Relaxed structures from a DFT study of these cases, among others:
- the reaction ZnBr* + F* + HBr(g) → ZnBr2* + HF(g) at a top Zn atom (originally bonded to 5 F) on ZnF2(110)
- the reaction ZnBr2* → Zn vacancy + ZnBr2(g) at a top Zn atom (originally bonded to 5 F) on ZnF2(110)
- the reaction Zn* + 2 F* → Zn vacancy + ZnF2(g) at a top Zn atom (originally bonded to 5 F) on ZnF2(110)
- the reaction Zn* + 2 F* + 2 HBr(g) → Zn vacancy + ZnBr2(g) + 2 HF(g) at a top Zn atom (originally bonded to 5 F) on ZnF2(110)
- the vacancy left by removing a top Zn atom (originally bonded to 5 F) and 2 F on ZnF2(110)
- the etch reaction ZnF2(s) + 2 HBr(g) → ZnBr2(g) + 2 HF(g) of bulk ZnF2 (P42/mnm)
- the reaction ZnBr* + F* + SiBr4(g) → ZnBr2* + SiFBr3(g) at a top Zn atom (originally bonded to 5 F) on ZnF2(110)
- the reaction Zn* + 2 F* + 2 SiBr4(g) → Zn vacancy + ZnBr2(g) + 2 SiFBr3(g) at a top Zn atom (originally bonded to 5 F) on ZnF2(110)

They can include metastable forms and reference structures, such as a clean host or a free molecule. Learned potentials proposed many of the starting structures, and made any amorphous part.

A slab (Br2F94Zn48), relaxed in r2SCAN+rVV10 with the first 40 atoms held:
144
Lattice="13.2354 0 0 6.6177 12.4841 0 0 0 30" pbc="T T F"
F 0.038 0 6
F 6.654 0 6
F 6.655 3.121 6
F 13.273 3.121 6
F 6.655 6.242 6
F 13.272 6.242 6
F 6.656 9.364 6
F 13.272 9.363 6
F 4.474 1.561 6.997
F 11.092 1.561 6.997
F 4.474 4.682 6.997
F 11.091 4.682 6.997
F 4.474 7.803 6.997
F 11.091 7.803 6.997
F 11.091 10.924 6.997
F 17.709 10.924 6.997
Zn 6.56 1.561 7.133
Zn 13.178 1.561 7.133
Zn 6.56 4.682 7.133
Zn 13.178 4.682 7.133
Zn 6.56 7.803 7.133
Zn 13.178 7.803 7.133
Zn 6.56 10.924 7.133
Zn 13.178 10.924 7.133
F 2.024 1.561 7.246
F 8.642 1.561 7.245
F 8.642 4.682 7.246
F 15.259 4.682 7.246
F 8.642 7.803 7.246
F 15.259 7.803 7.245
F 8.642 10.924 7.246
F 15.259 10.924 7.246
Zn 3.267 0 7.312
Zn 9.885 0 7.311
Zn 3.267 3.121 7.311
Zn 9.884 3.121 7.311
Zn 9.884 6.242 7.312
Zn 16.502 6.242 7.311
Zn 9.884 9.363 7.312
Zn 16.502 9.363 7.311
F 6.433 -0.001 8.552
F 6.451 3.129 8.559
F 13.076 3.121 8.554
F 6.452 6.245 8.564
F 13.089 6.238 8.555
F 6.457 9.359 8.563
F 13.085 9.365 8.551
F 19.676 12.483 8.553
F 3.423 3.128 9.262
F 10.046 3.152 9.261
F 3.425 6.241 9.264
F 10.029 6.25 9.291
F 10.034 9.338 9.278
F 16.655 9.358 9.264
F 10.049 12.48 9.258
F 16.679 12.475 9.256
F 1.325 1.551 10.387
F 7.929 1.552 10.376
F 7.943 4.696 10.436
F 14.566 4.685 10.427
F 7.956 7.795 10.442
F 14.568 7.789 10.433
F 7.931 10.93 10.407
F 14.566 10.942 10.381
Zn 6.611 0.003 10.547
Zn 13.23 -0.001 10.545
Zn 3.313 1.565 10.544
Zn 9.922 1.56 10.515
Zn 13.246 3.114 10.54
Zn 13.26 9.373 10.535
Zn 9.923 10.918 10.543
Zn 6.637 3.126 10.557
Zn 3.325 4.682 10.556
Zn 9.936 4.706 10.61
Zn 6.637 6.247 10.567
Zn 13.252 6.238 10.556
Zn 9.951 7.791 10.644
Zn 16.56 7.8 10.553
Zn 6.646 9.355 10.564
Zn 16.553 10.92 10.557
F 5.301 1.575 10.696
F 11.914 1.564 10.69
F 5.31 4.691 10.709
F 11.935 4.687 10.696
F 5.31 7.802 10.71
F 11.947 7.801 10.653
F 11.918 10.915 10.702
F 18.541 10.904 10.705
F 3.194 0.015 11.824
F 9.797 0.002 11.828
F 3.189 3.124 11.844
F 9.725 3.08 11.8
F 16.427 6.24 11.849
F 16.416 9.357 11.843
F 9.821 6.235 11.948
F 9.724 9.407 11.864
F 6.814 0.028 12.546
F 13.505 3.067 12.527
F 13.549 9.433 12.517
F 6.795 12.475 12.544
F 6.829 3.138 12.561
F 13.478 6.215 12.61
F 6.823 6.273 12.592
F 6.835 9.315 12.583
F 11.341 7.925 13.304
F 11.289 4.484 13.48
Zn 9.905 3.077 13.748
Zn 3.334 0.043 13.774
F 11.209 1.548 13.814
F 4.602 1.585 13.842
Zn 3.345 3.135 13.795
F 4.59 4.667 13.823
Zn 3.356 6.227 13.796
F 4.543 7.807 13.812
Zn 10.085 9.428 13.805
Zn 16.553 9.365 13.792
F 17.828 10.913 13.758
F 11.244 11.009 13.781
Zn 16.605 12.47 13.778
Zn 13.301 4.587 13.915
Zn 10.37 6.195 13.923
Zn 13.289 7.877 13.877
Zn 13.286 1.512 13.964
Zn 6.673 1.587 13.986
Zn 6.754 4.7 13.982
Zn 6.601 7.797 14.008
Zn 6.683 10.905 13.964
Zn 13.318 10.986 13.958
F 8.754 1.513 14.136
F 2.145 1.587 14.147
F 8.76 10.985 14.094
F 8.864 4.676 14.176
F 15.358 4.702 14.178
F 15.338 7.78 14.161
F 15.395 10.923 14.191
F 6.568 0.033 15.124
F 13.199 3.064 15.099
F 6.614 3.15 15.118
F 6.39 6.222 15.118
F 6.382 9.374 15.111
F 13.101 9.411 15.051
F 19.771 12.451 15.11
Br 9.02 7.807 15.203
Br 12.521 6.235 15.635

A slab (Br2F94Zn48), relaxed in r2SCAN+rVV10 with the first 40 atoms held:
144
Lattice="13.2354 0 0 6.6177 12.4841 0 0 0 30" pbc="T T F"
F 0.038 0 6
F 6.654 0 6
F 6.655 3.121 6
F 13.273 3.121 6
F 6.655 6.242 6
F 13.272 6.242 6
F 6.656 9.364 6
F 13.272 9.363 6
F 4.474 1.561 6.997
F 11.092 1.561 6.997
F 4.474 4.682 6.997
F 11.091 4.682 6.997
F 4.474 7.803 6.997
F 11.091 7.803 6.997
F 11.091 10.924 6.997
F 17.709 10.924 6.997
Zn 6.56 1.561 7.133
Zn 13.178 1.561 7.133
Zn 6.56 4.682 7.133
Zn 13.178 4.682 7.133
Zn 6.56 7.803 7.133
Zn 13.178 7.803 7.133
Zn 6.56 10.924 7.133
Zn 13.178 10.924 7.133
F 2.024 1.561 7.246
F 8.642 1.561 7.245
F 8.642 4.682 7.246
F 15.259 4.682 7.246
F 8.642 7.803 7.246
F 15.259 7.803 7.245
F 8.642 10.924 7.246
F 15.259 10.924 7.246
Zn 3.267 0 7.312
Zn 9.885 0 7.311
Zn 3.267 3.121 7.311
Zn 9.884 3.121 7.311
Zn 9.884 6.242 7.312
Zn 16.502 6.242 7.311
Zn 9.884 9.363 7.312
Zn 16.502 9.363 7.311
F 13.071 3.117 8.544
F 13.088 6.243 8.536
F 13.071 9.368 8.544
F 6.431 0.005 8.554
F 6.455 3.132 8.566
F 6.457 6.243 8.572
F 6.455 9.353 8.566
F 19.667 12.48 8.554
F 3.442 0.001 9.254
F 10.059 0 9.254
F 3.439 3.127 9.261
F 10.028 3.159 9.277
F 3.438 6.242 9.262
F 10.018 6.242 9.305
F 10.028 9.326 9.277
F 16.674 9.358 9.261
F 1.327 1.546 10.362
F 7.921 1.555 10.393
F 14.575 4.678 10.39
F 14.575 7.807 10.391
F 7.921 10.93 10.393
F 14.562 10.939 10.362
Zn 6.606 0.001 10.549
Zn 13.224 0 10.549
Zn 3.314 1.569 10.542
Zn 9.914 1.567 10.522
Zn 13.252 3.109 10.524
Zn 3.329 4.683 10.548
F 7.951 4.695 10.461
Zn 13.268 6.243 10.512
F 7.951 7.79 10.461
Zn 16.564 7.802 10.548
Zn 13.252 9.376 10.524
Zn 9.914 10.918 10.522
Zn 16.55 10.916 10.542
Zn 6.643 3.131 10.568
F 11.948 4.69 10.642
Zn 6.645 6.243 10.582
F 11.948 7.795 10.642
Zn 6.643 9.354 10.568
F 5.302 1.583 10.714
F 11.908 1.569 10.695
F 5.313 4.691 10.727
Zn 9.949 4.708 10.663
F 5.312 7.794 10.726
Zn 9.949 7.777 10.663
F 11.909 10.915 10.695
F 18.538 10.902 10.713
F 3.163 0.017 11.808
F 3.171 3.133 11.844
F 9.705 3.065 11.847
F 16.413 6.242 11.839
F 9.706 9.419 11.847
F 16.406 9.352 11.844
F 16.398 12.468 11.808
F 9.794 6.242 11.995
F 6.807 0.004 12.545
F 13.55 3.044 12.505
F 13.577 6.242 12.528
F 13.549 9.441 12.505
F 6.808 12.482 12.545
F 6.826 3.174 12.591
F 6.818 6.243 12.63
F 6.827 9.311 12.59
F 11.335 4.523 13.255
F 11.335 7.961 13.255
Zn 3.299 0.067 13.757
F 11.236 1.443 13.761
F 4.57 1.574 13.762
Zn 10.081 3.008 13.774
Zn 3.319 3.14 13.794
Zn 13.268 4.638 13.818
F 4.518 4.695 13.813
Zn 16.512 6.242 13.784
F 4.518 7.788 13.811
Zn 13.269 7.846 13.818
Zn 16.557 9.345 13.794
Zn 10.083 9.476 13.774
F 17.806 10.911 13.76
F 11.237 11.042 13.761
Zn 16.534 12.418 13.757
Zn 13.29 1.541 13.975
Zn 6.664 1.559 13.968
Zn 6.604 4.679 14.019
Zn 10.53 6.242 13.982
Zn 6.605 7.805 14.017
Zn 6.665 10.925 13.968
Zn 13.291 10.942 13.975
F 8.736 1.456 14.07
F 8.736 11.028 14.07
F 2.125 1.627 14.216
F 15.292 4.713 14.2
F 15.292 7.772 14.201
F 15.361 10.856 14.216
F 12.458 6.242 14.825
F 13.026 3.157 15.033
F 13.024 9.326 15.033
F 6.562 0.005 15.118
F 6.342 3.097 15.104
F 6.349 6.242 15.136
F 6.341 9.387 15.103
F 19.797 12.479 15.118
Br 9.07 4.536 15.234
Br 9.069 7.949 15.233
